Relaxed structures from a DFT study of the step SiH2Cl2(g) → SiHCl2* + H* (at the two atoms of one dimer (bare Si and bare Ge)) on clean Si(001)-2×1

They can include metastable forms, forms that only their symmetry keeps from distorting, and reference structures, such as a clean host or a free molecule. Many lattices were held, and may come from another functional. Learned potentials proposed many of the starting structures, and made any amorphous part.

A slab (2 Cl, 1 Ge, 34 H and 112 Si atoms), relaxed in r2SCAN+rVV10 with the first 64 atoms held:
149
Lattice="15.3748 0 0 0 15.3748 0 0 0 22" pbc="T T F"
H 1.922 0.789 4.75
H 5.766 0.789 4.75
H 9.609 0.789 4.75
H 13.453 0.789 4.75
H 1.922 3.055 4.75
H 5.766 3.055 4.75
H 9.609 3.055 4.75
H 13.453 3.055 4.75
H 1.922 4.633 4.75
H 5.766 4.633 4.75
H 9.609 4.633 4.75
H 13.453 4.633 4.75
H 1.922 6.899 4.75
H 5.766 6.899 4.75
H 9.609 6.899 4.75
H 13.453 6.899 4.75
H 1.922 8.476 4.75
H 5.766 8.476 4.75
H 9.609 8.476 4.75
H 13.453 8.476 4.75
H 1.922 10.742 4.75
H 5.766 10.742 4.75
H 9.609 10.742 4.75
H 13.453 10.742 4.75
H 1.922 12.32 4.75
H 5.766 12.32 4.75
H 9.609 12.32 4.75
H 13.453 12.32 4.75
H 1.922 14.586 4.75
H 5.766 14.586 4.75
H 9.609 14.586 4.75
H 13.453 14.586 4.75
Si 1.922 1.922 5.718
Si 5.766 1.922 5.718
Si 9.609 1.922 5.718
Si 13.453 1.922 5.718
Si 1.922 5.766 5.718
Si 5.766 5.766 5.718
Si 9.609 5.766 5.718
Si 13.453 5.766 5.718
Si 1.922 9.609 5.718
Si 5.766 9.609 5.718
Si 9.609 9.609 5.718
Si 13.453 9.609 5.718
Si 1.922 13.453 5.718
Si 5.766 13.453 5.718
Si 9.609 13.453 5.718
Si 13.453 13.453 5.718
Si 0 1.922 7.077
Si 3.844 1.922 7.077
Si 7.687 1.922 7.077
Si 11.531 1.922 7.077
Si 0 5.766 7.077
Si 3.844 5.766 7.077
Si 7.687 5.766 7.077
Si 11.531 5.766 7.077
Si 0 9.609 7.077
Si 3.844 9.609 7.077
Si 7.687 9.609 7.077
Si 11.531 9.609 7.077
Si 0 13.453 7.077
Si 3.844 13.453 7.077
Si 7.687 13.453 7.077
Si 11.531 13.453 7.077
Si 3.908 0 8.43
Si 7.675 0 8.436
Si 11.595 0 8.431
Si 15.358 0 8.437
Si 3.862 3.843 8.434
Si 7.628 3.843 8.434
Si 11.545 3.842 8.434
Si 15.316 3.841 8.426
Si 3.906 7.687 8.431
Si 7.66 7.688 8.428
Si 11.587 7.687 8.427
Si 15.359 7.688 8.433
Si 3.863 11.531 8.434
Si 7.629 11.532 8.434
Si 11.545 11.532 8.434
Si 15.316 11.534 8.427
Si 1.954 0 9.689
Si 9.645 0.001 9.694
Si 1.892 3.843 9.687
Si 9.581 3.843 9.698
Si 1.953 7.687 9.689
Si 9.628 7.688 9.676
Si 1.893 11.532 9.686
Si 9.582 11.53 9.699
Si 5.794 0 9.888
Si 13.478 0.001 9.893
Si 5.739 3.845 9.889
Si 13.43 3.833 9.877
Si 5.788 7.687 9.891
Si 13.475 7.688 9.88
Si 5.74 11.53 9.89
Si 13.429 11.542 9.878
Si 1.921 1.923 11.014
Si 9.609 1.92 11.026
Si 1.922 5.764 11.013
Si 9.569 5.773 10.997
Si 1.922 9.611 11.012
Si 9.571 9.6 11.001
Si 1.921 13.452 11.013
Si 9.609 13.454 11.023
Si 5.764 1.921 11.295
Si 13.449 1.922 11.303
Si 5.772 5.763 11.298
Si 13.471 5.756 11.271
Si 5.772 9.612 11.298
Si 13.47 9.618 11.273
Si 5.764 13.454 11.295
Si 13.45 13.453 11.303
Si 3.737 1.818 12.548
Si 0.105 2.028 12.549
Si 0.107 5.653 12.547
Si 7.805 5.704 12.542
Si 11.423 5.771 12.469
Si 3.74 5.87 12.543
Si 3.74 9.507 12.543
Si 11.425 9.606 12.477
Si 0.108 9.72 12.547
Si 7.805 9.668 12.544
Si 0.106 13.346 12.548
Si 3.737 13.559 12.547
Si 11.425 1.804 12.567
Si 7.787 2.023 12.555
Si 7.788 13.353 12.552
Si 11.425 13.575 12.565
Si 0.99 0 13.282
Si 8.674 0.001 13.294
Si 2.852 3.845 13.283
Si 10.494 3.803 13.297
Si 0.982 7.687 13.278
Si 2.853 11.531 13.283
Si 10.492 11.577 13.292
Si 8.305 7.685 13.72
Ge 10.749 7.685 13.747
Si 3.214 0.001 14.002
Si 10.901 0.001 14.023
Si 0.626 3.841 14.009
Si 8.275 3.859 13.985
Si 3.207 7.688 13.991
Si 0.626 11.532 14.008
Si 8.277 11.517 13.982
H 7.827 7.683 15.133
Si 11.736 7.635 15.888
H 13.211 7.766 15.872
Cl 11.29 5.836 16.768
Cl 10.989 9.175 17.012

A slab (2 Cl, 1 Ge, 34 H and 112 Si atoms), relaxed in rev-vdW-DF2 with the first 64 atoms held:
149
Lattice="15.3748 0 0 0 15.3748 0 0 0 22" pbc="T T F"
H 1.922 0.789 4.75
H 5.766 0.789 4.75
H 9.609 0.789 4.75
H 13.453 0.789 4.75
H 1.922 3.055 4.75
H 5.766 3.055 4.75
H 9.609 3.055 4.75
H 13.453 3.055 4.75
H 1.922 4.633 4.75
H 5.766 4.633 4.75
H 9.609 4.633 4.75
H 13.453 4.633 4.75
H 1.922 6.899 4.75
H 5.766 6.899 4.75
H 9.609 6.899 4.75
H 13.453 6.899 4.75
H 1.922 8.476 4.75
H 5.766 8.476 4.75
H 9.609 8.476 4.75
H 13.453 8.476 4.75
H 1.922 10.742 4.75
H 5.766 10.742 4.75
H 9.609 10.742 4.75
H 13.453 10.742 4.75
H 1.922 12.32 4.75
H 5.766 12.32 4.75
H 9.609 12.32 4.75
H 13.453 12.32 4.75
H 1.922 14.586 4.75
H 5.766 14.586 4.75
H 9.609 14.586 4.75
H 13.453 14.586 4.75
Si 1.922 1.922 5.718
Si 5.766 1.922 5.718
Si 9.609 1.922 5.718
Si 13.453 1.922 5.718
Si 1.922 5.766 5.718
Si 5.766 5.766 5.718
Si 9.609 5.766 5.718
Si 13.453 5.766 5.718
Si 1.922 9.609 5.718
Si 5.766 9.609 5.718
Si 9.609 9.609 5.718
Si 13.453 9.609 5.718
Si 1.922 13.453 5.718
Si 5.766 13.453 5.718
Si 9.609 13.453 5.718
Si 13.453 13.453 5.718
Si 0 1.922 7.077
Si 3.844 1.922 7.077
Si 7.687 1.922 7.077
Si 11.531 1.922 7.077
Si 0 5.766 7.077
Si 3.844 5.766 7.077
Si 7.687 5.766 7.077
Si 11.531 5.766 7.077
Si 0 9.609 7.077
Si 3.844 9.609 7.077
Si 7.687 9.609 7.077
Si 11.531 9.609 7.077
Si 0 13.453 7.077
Si 3.844 13.453 7.077
Si 7.687 13.453 7.077
Si 11.531 13.453 7.077
Si 3.908 0 8.444
Si 7.676 0 8.449
Si 11.595 0 8.445
Si 15.358 0 8.449
Si 3.862 3.843 8.446
Si 7.627 3.843 8.446
Si 11.543 3.842 8.446
Si 15.316 3.841 8.439
Si 3.906 7.687 8.444
Si 7.66 7.688 8.44
Si 11.587 7.687 8.44
Si 15.36 7.688 8.445
Si 3.863 11.531 8.446
Si 7.628 11.532 8.447
Si 11.543 11.532 8.447
Si 15.316 11.534 8.44
Si 1.953 0 9.715
Si 9.645 0.001 9.721
Si 1.893 3.843 9.712
Si 9.581 3.842 9.725
Si 1.951 7.687 9.716
Si 9.627 7.688 9.701
Si 1.894 11.531 9.712
Si 9.582 11.53 9.726
Si 5.795 0.001 9.909
Si 13.48 0.001 9.914
Si 5.737 3.844 9.91
Si 13.428 3.832 9.896
Si 5.789 7.688 9.913
Si 13.476 7.688 9.899
Si 5.738 11.53 9.91
Si 13.427 11.543 9.897
Si 9.565 5.773 11.034
Si 9.568 9.601 11.039
Si 1.92 13.452 11.05
Si 1.92 1.923 11.051
Si 9.608 1.921 11.067
Si 1.921 5.764 11.051
Si 1.921 9.611 11.051
Si 9.608 13.455 11.063
Si 5.763 1.921 11.324
Si 13.448 1.923 11.332
Si 5.771 5.762 11.328
Si 13.473 5.756 11.297
Si 5.772 9.613 11.328
Si 13.472 9.619 11.299
Si 5.763 13.454 11.324
Si 13.449 13.453 11.332
Si 11.428 5.768 12.509
Si 11.43 9.611 12.519
Si 3.74 1.809 12.594
Si 11.43 1.794 12.617
Si 0.099 2.037 12.595
Si 7.78 2.033 12.603
Si 0.101 5.643 12.595
Si 7.799 5.694 12.588
Si 3.744 5.879 12.59
Si 3.744 9.497 12.589
Si 0.102 9.73 12.594
Si 7.799 9.679 12.591
Si 0.101 13.336 12.593
Si 7.781 13.345 12.6
Si 3.74 13.568 12.593
Si 11.429 13.587 12.613
Si 0.991 0 13.329
Si 8.675 0.002 13.343
Si 2.849 3.846 13.331
Si 0.983 7.686 13.326
Si 2.85 11.531 13.331
Si 10.483 11.585 13.345
Si 10.486 3.799 13.35
Si 8.286 7.685 13.77
Ge 10.745 7.686 13.798
Si 3.231 0.001 14.093
Si 10.919 0.002 14.118
Si 0.605 3.841 14.101
Si 8.25 3.861 14.081
Si 3.225 7.688 14.084
Si 0.606 11.533 14.1
Si 8.251 11.517 14.077
H 7.806 7.683 15.197
Si 11.778 7.629 15.933
H 13.267 7.758 15.905
Cl 11.34 5.811 16.824
Cl 11.045 9.178 17.089

A slab (2 Cl, 1 Ge, 34 H and 112 Si atoms), relaxed in PBEsol with the first 64 atoms held:
149
Lattice="15.3748 0 0 0 15.3748 0 0 0 22" pbc="T T F"
H 1.922 0.789 4.75
H 5.766 0.789 4.75
H 9.609 0.789 4.75
H 13.453 0.789 4.75
H 1.922 3.055 4.75
H 5.766 3.055 4.75
H 9.609 3.055 4.75
H 13.453 3.055 4.75
H 1.922 4.633 4.75
H 5.766 4.633 4.75
H 9.609 4.633 4.75
H 13.453 4.633 4.75
H 1.922 6.899 4.75
H 5.766 6.899 4.75
H 9.609 6.899 4.75
H 13.453 6.899 4.75
H 1.922 8.476 4.75
H 5.766 8.476 4.75
H 9.609 8.476 4.75
H 13.453 8.476 4.75
H 1.922 10.742 4.75
H 5.766 10.742 4.75
H 9.609 10.742 4.75
H 13.453 10.742 4.75
H 1.922 12.32 4.75
H 5.766 12.32 4.75
H 9.609 12.32 4.75
H 13.453 12.32 4.75
H 1.922 14.586 4.75
H 5.766 14.586 4.75
H 9.609 14.586 4.75
H 13.453 14.586 4.75
Si 1.922 1.922 5.718
Si 5.766 1.922 5.718
Si 9.609 1.922 5.718
Si 13.453 1.922 5.718
Si 1.922 5.766 5.718
Si 5.766 5.766 5.718
Si 9.609 5.766 5.718
Si 13.453 5.766 5.718
Si 1.922 9.609 5.718
Si 5.766 9.609 5.718
Si 9.609 9.609 5.718
Si 13.453 9.609 5.718
Si 1.922 13.453 5.718
Si 5.766 13.453 5.718
Si 9.609 13.453 5.718
Si 13.453 13.453 5.718
Si 0 1.922 7.077
Si 3.844 1.922 7.077
Si 7.687 1.922 7.077
Si 11.531 1.922 7.077
Si 0 5.766 7.077
Si 3.844 5.766 7.077
Si 7.687 5.766 7.077
Si 11.531 5.766 7.077
Si 0 9.609 7.077
Si 3.844 9.609 7.077
Si 7.687 9.609 7.077
Si 11.531 9.609 7.077
Si 0 13.453 7.077
Si 3.844 13.453 7.077
Si 7.687 13.453 7.077
Si 11.531 13.453 7.077
Si 3.914 0 8.43
Si 7.676 0 8.435
Si 11.602 0 8.431
Si 15.358 0 8.436
Si 3.863 3.843 8.433
Si 7.624 3.843 8.435
Si 11.544 3.842 8.434
Si 15.311 3.841 8.427
Si 3.912 7.687 8.431
Si 7.659 7.688 8.427
Si 11.592 7.687 8.428
Si 15.359 7.688 8.433
Si 3.864 11.531 8.433
Si 7.625 11.531 8.435
Si 11.545 11.532 8.434
Si 15.31 11.534 8.427
Si 1.956 0 9.687
Si 9.648 0.001 9.692
Si 1.891 3.843 9.686
Si 9.58 3.843 9.701
Si 1.954 7.688 9.688
Si 9.628 7.688 9.674
Si 1.891 11.532 9.685
Si 9.581 11.529 9.702
Si 5.798 0.001 9.887
Si 13.483 0.001 9.893
Si 5.736 3.845 9.89
Si 13.425 3.833 9.878
Si 5.792 7.688 9.893
Si 13.479 7.688 9.881
Si 5.737 11.53 9.89
Si 13.425 11.542 9.879
Si 1.921 1.923 11.016
Si 9.609 1.919 11.029
Si 1.922 5.764 11.015
Si 9.57 5.774 11.002
Si 1.923 9.611 11.015
Si 9.572 9.599 11.007
Si 1.921 13.452 11.015
Si 9.609 13.456 11.026
Si 5.764 1.921 11.29
Si 13.449 1.922 11.299
Si 5.773 5.763 11.296
Si 13.475 5.756 11.269
Si 5.774 9.612 11.296
Si 13.473 9.619 11.271
Si 5.764 13.455 11.29
Si 13.449 13.454 11.299
Si 3.74 1.801 12.545
Si 0.103 2.044 12.546
Si 0.107 5.635 12.547
Si 7.804 5.69 12.543
Si 11.429 5.775 12.472
Si 3.743 5.887 12.54
Si 3.744 9.491 12.54
Si 11.43 9.603 12.479
Si 0.107 9.738 12.547
Si 7.804 9.683 12.545
Si 0.103 13.33 12.545
Si 7.784 13.34 12.55
Si 3.739 13.577 12.545
Si 11.428 1.784 12.567
Si 7.783 2.038 12.553
Si 11.427 13.597 12.564
Si 1.006 0 13.233
Si 8.69 0.002 13.249
Si 2.838 3.846 13.234
Si 10.472 3.793 13.248
Si 1 7.687 13.229
Si 2.838 11.532 13.234
Si 10.468 11.589 13.241
Si 8.297 7.686 13.707
Ge 10.736 7.687 13.755
Si 3.214 0.001 14.026
Si 0.628 3.839 14.034
Si 8.27 3.859 14.01
Si 3.209 7.689 14.017
Si 0.628 11.535 14.033
Si 8.27 11.519 14.008
Si 10.901 0.002 14.054
H 7.823 7.684 15.137
Si 11.713 7.63 15.911
H 13.203 7.758 15.906
Cl 11.261 5.826 16.791
Cl 10.971 9.167 17.053
